Relaxed surfaces of LaNO4 (Pcca)

Miller indices refer to the conventional cell with roughly a = 5.8 Å, b = 10.0 Å, c = 5.8 Å. A slab's termination, or an adsorbate's site, needn't be the most stable one. Unless it was free, the lattice is the bulk crystal's, which may come from another functional.

A (010) slab (8 La, 8 N and 32 O atoms), relaxed in r2SCAN:
48
Lattice="5.8308 0 0 0 5.832 0 0 0 34.0068" pbc="T T F"
O 2.915 1.458 7.792
O 0 4.374 7.792
N 2.915 1.458 8.985
N 0 4.374 8.985
O 3.688 0.687 9.672
O 2.142 2.229 9.672
O 5.058 3.603 9.672
O 0.773 5.145 9.672
La 0 1.458 11.178
La 2.915 4.374 11.178
O 1.457 0.061 12.399
O 4.373 2.855 12.399
O 1.458 2.977 12.399
O 4.373 5.771 12.399
La 2.915 1.458 13.621
La 0 4.374 13.621
O 5.07 0.682 15.101
O 0.76 2.234 15.101
O 3.676 3.598 15.101
O 2.155 5.15 15.101
N 0 1.458 15.778
N 2.915 4.374 15.778
O 0 1.458 16.979
O 2.915 1.458 17.028
O 0 4.374 17.028
O 2.915 4.374 16.979
N 2.915 1.458 18.229
N 0 4.374 18.229
O 3.676 0.682 18.906
O 2.155 2.234 18.906
O 5.07 3.598 18.906
O 0.76 5.15 18.906
La 0 1.458 20.385
La 2.915 4.374 20.385
O 1.458 0.061 21.607
O 4.373 2.855 21.607
O 1.457 2.977 21.607
O 4.373 5.771 21.607
La 2.915 1.458 22.829
La 0 4.374 22.829
O 5.058 0.687 24.335
O 0.773 2.229 24.335
O 3.688 3.603 24.335
O 2.142 5.145 24.335
N 0 1.458 25.022
N 2.915 4.374 25.022
O 0 1.458 26.215
O 2.915 4.374 26.215

A (010) slab (12 La, 12 N and 48 O atoms), relaxed in r2SCAN with the first 28 atoms held:
72
Lattice="5.8308 0 0 0 5.832 0 0 0 43.2155" pbc="T T F"
O 0 1.458 16.978
O 2.915 1.458 17.029
O 0 4.374 17.029
O 2.915 4.374 16.978
N 2.915 1.458 18.23
N 0 4.374 18.23
O 3.676 0.682 18.907
O 2.155 2.234 18.907
O 5.07 3.598 18.907
O 0.76 5.15 18.907
La 0 1.458 20.385
La 2.915 4.374 20.385
O 1.458 0.062 21.608
O 4.373 2.854 21.608
O 1.458 2.978 21.608
O 4.373 5.77 21.608
La 2.915 1.458 22.83
La 0 4.374 22.83
O 5.07 0.682 24.309
O 0.76 2.234 24.309
O 3.676 3.598 24.309
O 2.155 5.15 24.309
N 0 1.458 24.986
N 2.915 4.374 24.986
O 0 1.458 26.187
O 2.915 1.458 26.237
O 0 4.374 26.237
O 2.915 4.374 26.187
O 2.915 1.458 7.792
O 0 4.374 7.792
N 2.915 1.458 8.985
N 0 4.374 8.985
O 3.69 0.688 9.672
O 2.141 2.228 9.672
O 5.056 3.604 9.672
O 0.775 5.144 9.672
La 0 1.458 11.178
La 2.915 4.374 11.178
O 1.457 0.061 12.399
O 4.374 2.855 12.399
O 1.459 2.977 12.399
O 4.372 5.771 12.399
La 2.915 1.458 13.621
La 0 4.374 13.621
O 5.07 0.682 15.1
O 0.76 2.234 15.1
O 3.676 3.598 15.1
O 2.155 5.15 15.1
N 0 1.458 15.777
N 2.915 4.374 15.777
N 2.915 1.458 27.438
N 0 4.374 27.438
O 3.676 0.682 28.115
O 2.155 2.234 28.115
O 5.07 3.598 28.115
O 0.76 5.15 28.115
La 0 1.458 29.594
La 2.915 4.374 29.594
O 1.459 0.061 30.816
O 4.372 2.855 30.816
O 1.457 2.977 30.816
O 4.374 5.771 30.816
La 2.915 1.458 32.037
La 0 4.374 32.037
O 5.056 0.688 33.543
O 0.775 2.228 33.543
O 3.69 3.604 33.543
O 2.141 5.144 33.543
N 0 1.458 34.23
N 2.915 4.374 34.23
O 0 1.458 35.424
O 2.915 4.374 35.424
